Relaxed structures from a DFT study of atomic F adsorbed on Ru(0001) precovered with 9.8 NH per nm²

They can include metastable forms and reference structures, such as a clean host or a free molecule. Learned potentials proposed many of the starting structures, and made any amorphous part.

A slab (FH10N10Ru64), relaxed in rev-vdW-DF2 with the first 32 atoms held:
85
Lattice="10.8425 0 0 -5.4212 9.3898 0 0 0 22.5" pbc="T T F"
Ru 0 1.565 6
Ru 2.711 1.565 6
Ru 5.421 1.565 6
Ru 8.132 1.565 6
Ru -1.355 3.912 6
Ru 1.355 3.912 6
Ru 4.066 3.912 6
Ru 6.777 3.912 6
Ru -2.711 6.26 6
Ru 0 6.26 6
Ru 2.711 6.26 6
Ru 5.421 6.26 6
Ru -4.066 8.607 6
Ru -1.355 8.607 6
Ru 1.355 8.607 6
Ru 4.066 8.607 6
Ru 1.355 0.783 8.138
Ru 4.066 0.783 8.138
Ru 6.777 0.783 8.138
Ru 9.487 0.783 8.138
Ru 0 3.13 8.138
Ru 2.711 3.13 8.138
Ru 5.421 3.13 8.138
Ru 8.132 3.13 8.138
Ru -1.355 5.477 8.138
Ru 1.355 5.477 8.138
Ru 4.066 5.477 8.138
Ru 6.777 5.477 8.138
Ru -2.711 7.825 8.138
Ru 0 7.825 8.138
Ru 2.711 7.825 8.138
Ru 5.421 7.825 8.138
Ru 8.13 1.538 10.218
Ru -0.001 6.277 10.214
Ru 5.423 6.278 10.214
Ru 2.71 1.539 10.259
Ru 0.009 1.552 10.253
Ru 5.419 1.551 10.255
Ru -1.357 3.923 10.275
Ru 1.361 3.922 10.257
Ru 4.06 3.925 10.259
Ru 6.779 3.921 10.275
Ru -2.71 6.258 10.312
Ru 2.713 6.258 10.274
Ru -4.097 8.61 10.256
Ru -1.331 8.61 10.256
Ru 1.336 8.604 10.315
Ru 4.082 8.6 10.312
Ru -0.002 3.099 12.333
Ru 5.421 3.098 12.332
Ru 6.78 0.772 12.44
Ru 9.488 0.774 12.433
Ru 2.711 3.219 12.434
Ru 1.404 5.431 12.411
Ru 4.015 5.431 12.411
Ru 0.015 7.792 12.438
Ru 2.71 7.85 12.407
Ru 5.406 7.794 12.435
Ru 1.313 0.778 12.537
Ru 4.109 0.777 12.535
Ru 8.133 3.192 12.465
Ru -1.4 5.416 12.471
Ru 6.824 5.415 12.473
Ru -2.71 7.828 12.454
N 0.051 6.183 13.641
N 5.373 6.183 13.638
N 8.136 1.536 13.652
N -0.06 1.648 13.693
N 5.483 1.649 13.691
N 2.713 1.66 13.66
N -4.105 8.534 13.7
N -1.315 8.534 13.7
N 2.709 4.729 13.759
N 8.133 4.68 13.809
F 2.714 7.792 14.418
H 8.142 1.474 14.677
H -0.093 1.57 14.717
H 5.517 1.573 14.716
H 2.714 1.677 14.687
H 0.114 6.21 14.666
H 5.313 6.212 14.662
H -4.118 8.525 14.728
H -1.297 8.527 14.729
H 8.134 4.66 14.834
H 2.707 4.801 14.783

A slab (FH10N10Ru64), relaxed in rev-vdW-DF2 with the first 32 atoms held:
85
Lattice="10.8425 0 0 -5.4212 9.3898 0 0 0 22.5" pbc="T T F"
Ru 0 1.565 6
Ru 2.711 1.565 6
Ru 5.421 1.565 6
Ru 8.132 1.565 6
Ru -1.355 3.912 6
Ru 1.355 3.912 6
Ru 4.066 3.912 6
Ru 6.777 3.912 6
Ru -2.711 6.26 6
Ru 0 6.26 6
Ru 2.711 6.26 6
Ru 5.421 6.26 6
Ru -4.066 8.607 6
Ru -1.355 8.607 6
Ru 1.355 8.607 6
Ru 4.066 8.607 6
Ru 1.355 0.783 8.138
Ru 4.066 0.783 8.138
Ru 6.777 0.783 8.138
Ru 9.487 0.783 8.138
Ru 0 3.13 8.138
Ru 2.711 3.13 8.138
Ru 5.421 3.13 8.138
Ru 8.132 3.13 8.138
Ru -1.355 5.477 8.138
Ru 1.355 5.477 8.138
Ru 4.066 5.477 8.138
Ru 6.777 5.477 8.138
Ru -2.711 7.825 8.138
Ru 0 7.825 8.138
Ru 2.711 7.825 8.138
Ru 5.421 7.825 8.138
Ru -1.325 3.918 10.233
Ru 4.037 3.917 10.236
Ru -1.369 8.61 10.226
Ru 4.078 8.611 10.226
Ru -0.01 1.581 10.296
Ru 2.715 1.58 10.292
Ru 5.402 1.554 10.268
Ru 8.148 1.557 10.266
Ru 1.351 3.873 10.264
Ru 6.778 3.911 10.278
Ru -2.714 6.27 10.269
Ru -0.004 6.272 10.252
Ru 2.713 6.269 10.253
Ru 5.418 6.271 10.27
Ru -4.066 8.61 10.265
Ru 1.353 8.599 10.251
Ru -1.405 5.461 12.32
Ru 4.113 5.461 12.321
Ru 6.776 0.874 12.355
Ru 5.486 3.098 12.443
Ru 8.069 3.099 12.44
Ru 6.774 5.524 12.377
Ru 1.357 5.56 12.433
Ru -2.666 7.758 12.427
Ru 0.053 7.794 12.434
Ru 2.656 7.791 12.43
Ru 5.385 7.756 12.424
Ru 4.098 0.761 12.466
Ru 9.457 0.763 12.461
Ru 1.356 0.778 12.596
Ru -0.051 3.153 12.572
Ru 2.761 3.154 12.57
N -0.098 1.55 13.746
N 2.81 1.552 13.746
N -1.514 4.034 13.677
N 1.357 4.031 13.692
N 4.226 4.034 13.677
N -4.064 8.418 13.657
N -1.286 8.531 13.669
N 4.001 8.529 13.659
N 6.779 2.315 13.769
N 1.356 7.057 13.763
F 6.776 5.473 14.391
H -1.604 4.052 14.701
H 1.358 4.075 14.72
H 4.317 4.055 14.7
H -4.061 8.307 14.679
H -1.3 8.515 14.695
H 4.02 8.517 14.685
H -0.123 1.545 14.776
H 2.838 1.55 14.775
H 6.781 2.431 14.788
H 1.358 7.063 14.789

A slab (FH10N10Ru64), relaxed in rev-vdW-DF2 with the first 32 atoms held:
85
Lattice="10.8425 0 0 -5.4212 9.3898 0 0 0 22.5" pbc="T T F"
Ru 0 1.565 6
Ru 2.711 1.565 6
Ru 5.421 1.565 6
Ru 8.132 1.565 6
Ru -1.355 3.912 6
Ru 1.355 3.912 6
Ru 4.066 3.912 6
Ru 6.777 3.912 6
Ru -2.711 6.26 6
Ru 0 6.26 6
Ru 2.711 6.26 6
Ru 5.421 6.26 6
Ru -4.066 8.607 6
Ru -1.355 8.607 6
Ru 1.355 8.607 6
Ru 4.066 8.607 6
Ru 1.355 0.783 8.138
Ru 4.066 0.783 8.138
Ru 6.777 0.783 8.138
Ru 9.487 0.783 8.138
Ru 0 3.13 8.138
Ru 2.711 3.13 8.138
Ru 5.421 3.13 8.138
Ru 8.132 3.13 8.138
Ru -1.355 5.477 8.138
Ru 1.355 5.477 8.138
Ru 4.066 5.477 8.138
Ru 6.777 5.477 8.138
Ru -2.711 7.825 8.138
Ru 0 7.825 8.138
Ru 2.711 7.825 8.138
Ru 5.421 7.825 8.138
Ru 2.688 1.565 10.234
Ru 5.43 1.573 10.239
Ru 1.364 3.933 10.204
Ru 6.768 3.92 10.222
Ru 0.005 6.262 10.238
Ru -4.089 8.611 10.232
Ru 1.378 8.601 10.219
Ru 4.069 8.585 10.241
Ru 0.017 1.567 10.297
Ru 8.116 1.563 10.308
Ru -1.358 3.886 10.254
Ru -2.727 6.26 10.257
Ru 2.727 6.28 10.297
Ru 5.426 6.279 10.271
Ru -1.352 8.622 10.302
Ru 4.084 3.922 10.351
Ru 1.348 5.444 12.311
Ru -1.363 5.556 12.322
Ru 1.387 0.757 12.442
Ru 4.06 0.832 12.442
Ru 2.669 3.142 12.409
Ru 5.457 3.108 12.445
Ru 6.816 5.435 12.404
Ru 2.665 7.815 12.428
Ru 6.73 0.734 12.451
Ru 9.487 0.858 12.466
Ru -0.06 3.122 12.475
Ru 8.204 3.105 12.471
Ru -0.048 7.743 12.462
Ru -2.639 7.775 12.473
Ru 5.431 7.845 12.499
Ru 3.974 5.428 12.554
N 1.317 3.999 13.645
N 5.462 6.207 13.584
N 2.7 1.607 13.674
N 5.421 1.563 13.696
N 6.844 3.911 13.67
N 1.306 8.52 13.683
N -3.991 8.594 13.683
N 4.013 8.633 13.652
N -1.346 2.356 13.801
N -1.347 6.942 13.779
F 3.495 5.207 14.597
H 5.278 6.094 14.593
H 2.707 1.63 14.701
H 5.403 1.571 14.724
H 6.796 3.914 14.696
H 1.496 4.064 14.654
H 1.313 8.521 14.71
H -4.01 8.592 14.71
H 3.992 8.587 14.679
H -1.354 2.375 14.826
H -1.326 6.954 14.804

A slab (FH10N10Ru64), relaxed in rev-vdW-DF2 with the first 32 atoms held:
85
Lattice="10.8425 0 0 -5.4212 9.3898 0 0 0 22.5" pbc="T T F"
Ru 0 1.565 6
Ru 2.711 1.565 6
Ru 5.421 1.565 6
Ru 8.132 1.565 6
Ru -1.355 3.912 6
Ru 1.355 3.912 6
Ru 4.066 3.912 6
Ru 6.777 3.912 6
Ru -2.711 6.26 6
Ru 0 6.26 6
Ru 2.711 6.26 6
Ru 5.421 6.26 6
Ru -4.066 8.607 6
Ru -1.355 8.607 6
Ru 1.355 8.607 6
Ru 4.066 8.607 6
Ru 1.355 0.783 8.138
Ru 4.066 0.783 8.138
Ru 6.777 0.783 8.138
Ru 9.487 0.783 8.138
Ru 0 3.13 8.138
Ru 2.711 3.13 8.138
Ru 5.421 3.13 8.138
Ru 8.132 3.13 8.138
Ru -1.355 5.477 8.138
Ru 1.355 5.477 8.138
Ru 4.066 5.477 8.138
Ru 6.777 5.477 8.138
Ru -2.711 7.825 8.138
Ru 0 7.825 8.138
Ru 2.711 7.825 8.138
Ru 5.421 7.825 8.138
Ru 2.736 1.561 10.232
Ru 1.36 3.924 10.244
Ru -2.72 6.264 10.23
Ru 2.721 6.287 10.211
Ru -1.356 8.632 10.244
Ru -0.007 1.548 10.252
Ru 5.418 1.529 10.263
Ru 8.112 1.578 10.261
Ru -1.383 3.897 10.271
Ru 4.062 3.929 10.259
Ru 6.787 3.896 10.258
Ru 0.006 6.272 10.27
Ru 5.416 6.252 10.256
Ru -4.052 8.606 10.279
Ru 1.374 8.608 10.263
Ru 4.048 8.59 10.278
Ru 2.683 3.081 12.313
Ru 0.015 3.227 12.33
Ru -1.268 5.446 12.329
Ru 9.569 0.735 12.403
Ru 5.404 3.218 12.399
Ru -2.716 7.743 12.443
Ru -0.03 7.82 12.442
Ru 1.29 0.834 12.481
Ru 6.805 0.792 12.5
Ru 8.147 3.271 12.508
Ru 1.304 5.424 12.476
Ru 4.067 5.447 12.457
Ru 6.688 5.509 12.462
Ru 2.718 7.762 12.451
Ru 5.475 7.906 12.531
Ru 4.005 0.784 12.577
N 8.266 1.624 13.56
N 2.595 1.691 13.724
N 5.438 1.68 13.657
N -0.057 4.659 13.75
N 5.381 4.662 13.745
N 2.704 6.171 13.684
N -4.014 7.019 13.748
N -1.401 8.492 13.714
N 1.378 8.557 13.666
N -0.016 0.073 13.792
F 8.06 3.9 14.508
H 8.271 1.823 14.572
H 5.476 1.743 14.683
H 2.693 6.149 14.71
H -1.407 8.457 14.742
H 1.36 8.557 14.695
H -0.028 0.104 14.818
H 2.577 1.676 14.751
H -0.189 4.63 14.765
H 5.497 4.627 14.765
H -3.98 6.967 14.773

A slab (FH10N10Ru64), relaxed in rev-vdW-DF2 with the first 32 atoms held:
85
Lattice="10.8425 0 0 -5.4212 9.3898 0 0 0 22.5" pbc="T T F"
Ru 0 1.565 6
Ru 2.711 1.565 6
Ru 5.421 1.565 6
Ru 8.132 1.565 6
Ru -1.355 3.912 6
Ru 1.355 3.912 6
Ru 4.066 3.912 6
Ru 6.777 3.912 6
Ru -2.711 6.26 6
Ru 0 6.26 6
Ru 2.711 6.26 6
Ru 5.421 6.26 6
Ru -4.066 8.607 6
Ru -1.355 8.607 6
Ru 1.355 8.607 6
Ru 4.066 8.607 6
Ru 1.355 0.783 8.138
Ru 4.066 0.783 8.138
Ru 6.777 0.783 8.138
Ru 9.487 0.783 8.138
Ru 0 3.13 8.138
Ru 2.711 3.13 8.138
Ru 5.421 3.13 8.138
Ru 8.132 3.13 8.138
Ru -1.355 5.477 8.138
Ru 1.355 5.477 8.138
Ru 4.066 5.477 8.138
Ru 6.777 5.477 8.138
Ru -2.711 7.825 8.138
Ru 0 7.825 8.138
Ru 2.711 7.825 8.138
Ru 5.421 7.825 8.138
Ru 1.389 3.913 10.24
Ru 6.755 3.929 10.232
Ru 0.007 6.258 10.226
Ru -4.057 8.619 10.237
Ru 1.348 8.613 10.214
Ru 4.056 8.591 10.247
Ru 0.016 1.552 10.259
Ru 2.696 1.584 10.262
Ru 5.443 1.584 10.258
Ru 8.111 1.558 10.267
Ru -1.356 3.901 10.267
Ru 4.06 3.878 10.267
Ru -2.735 6.287 10.268
Ru 2.688 6.258 10.296
Ru 5.426 6.263 10.268
Ru -1.376 8.605 10.345
Ru 9.48 0.861 12.338
Ru 6.839 5.428 12.336
Ru -1.362 5.521 12.305
Ru 6.793 0.745 12.439
Ru 1.344 0.764 12.413
Ru 4.091 0.779 12.444
Ru 0.013 7.808 12.401
Ru 5.339 7.783 12.407
Ru -0.057 3.061 12.466
Ru 8.209 3.11 12.48
Ru 1.312 5.448 12.465
Ru 4.07 5.556 12.452
Ru 2.776 7.801 12.459
Ru 2.686 3.128 12.552
Ru 5.491 3.142 12.566
Ru -2.661 7.759 12.554
N -0.105 6.254 13.64
N -4.17 8.568 13.578
N 2.689 1.467 13.684
N 5.471 1.496 13.704
N 1.261 3.9 13.704
N 4.083 4.009 13.69
N 6.933 4.016 13.718
N 1.401 8.57 13.663
N 9.488 2.261 13.781
N 4.077 7.054 13.781
F -2.197 7.551 14.589
H -3.985 8.461 14.587
H 2.701 1.412 14.711
H 5.472 1.452 14.732
H 1.249 3.899 14.732
H 4.078 4.033 14.717
H 6.95 4.005 14.746
H -0.252 6.352 14.652
H 1.35 8.551 14.688
H 9.496 2.298 14.806
H 4.104 7.074 14.806

A slab (H10N10Ru64), relaxed in rev-vdW-DF2 with the first 32 atoms held:
84
Lattice="10.8425 0 0 -5.4212 9.3898 0 0 0 22.5" pbc="T T F"
Ru 0 1.565 6
Ru 2.711 1.565 6
Ru 5.421 1.565 6
Ru 8.132 1.565 6
Ru -1.355 3.912 6
Ru 1.355 3.912 6
Ru 4.066 3.912 6
Ru 6.777 3.912 6
Ru -2.711 6.26 6
Ru 0 6.26 6
Ru 2.711 6.26 6
Ru 5.421 6.26 6
Ru -4.066 8.607 6
Ru -1.355 8.607 6
Ru 1.355 8.607 6
Ru 4.066 8.607 6
Ru 1.355 0.783 8.138
Ru 4.066 0.783 8.138
Ru 6.777 0.783 8.138
Ru 9.487 0.783 8.138
Ru 0 3.13 8.138
Ru 2.711 3.13 8.138
Ru 5.421 3.13 8.138
Ru 8.132 3.13 8.138
Ru -1.355 5.477 8.138
Ru 1.355 5.477 8.138
Ru 4.066 5.477 8.138
Ru 6.777 5.477 8.138
Ru -2.711 7.825 8.138
Ru 0 7.825 8.138
Ru 2.711 7.825 8.138
Ru 5.421 7.825 8.138
Ru -1.326 3.919 10.234
Ru 4.038 3.918 10.236
Ru -1.37 8.61 10.228
Ru 4.079 8.611 10.229
Ru -0.009 1.58 10.292
Ru 2.713 1.581 10.288
Ru 5.404 1.557 10.27
Ru 8.144 1.561 10.267
Ru 1.35 3.874 10.263
Ru 6.778 3.901 10.275
Ru -2.707 6.276 10.259
Ru -0.004 6.272 10.258
Ru 2.712 6.269 10.259
Ru 5.411 6.278 10.261
Ru -4.066 8.609 10.266
Ru 1.353 8.598 10.253
Ru -1.414 5.459 12.332
Ru 4.121 5.458 12.331
Ru 6.775 5.535 12.298
Ru 6.776 0.872 12.352
Ru 1.357 5.56 12.433
Ru 0.054 7.794 12.437
Ru 2.654 7.792 12.433
Ru 4.098 0.762 12.462
Ru 9.457 0.763 12.458
Ru 5.49 3.105 12.467
Ru 8.064 3.108 12.464
Ru -2.672 7.749 12.451
Ru 5.39 7.748 12.451
Ru 1.356 0.775 12.59
Ru -0.052 3.153 12.568
Ru 2.763 3.155 12.566
N -0.096 1.55 13.741
N 2.808 1.553 13.741
N -1.507 4.031 13.7
N 1.356 4.029 13.688
N 4.219 4.032 13.7
N -4.063 8.43 13.68
N -1.281 8.538 13.672
N 3.994 8.536 13.663
N 6.779 2.288 13.784
N 1.356 7.056 13.767
H -1.519 3.996 14.727
H 4.231 3.998 14.727
H 1.358 4.071 14.716
H -4.06 8.406 14.708
H -1.284 8.534 14.699
H 4 8.534 14.69
H -0.119 1.542 14.771
H 2.834 1.548 14.771
H 6.78 2.339 14.809
H 1.357 7.061 14.793
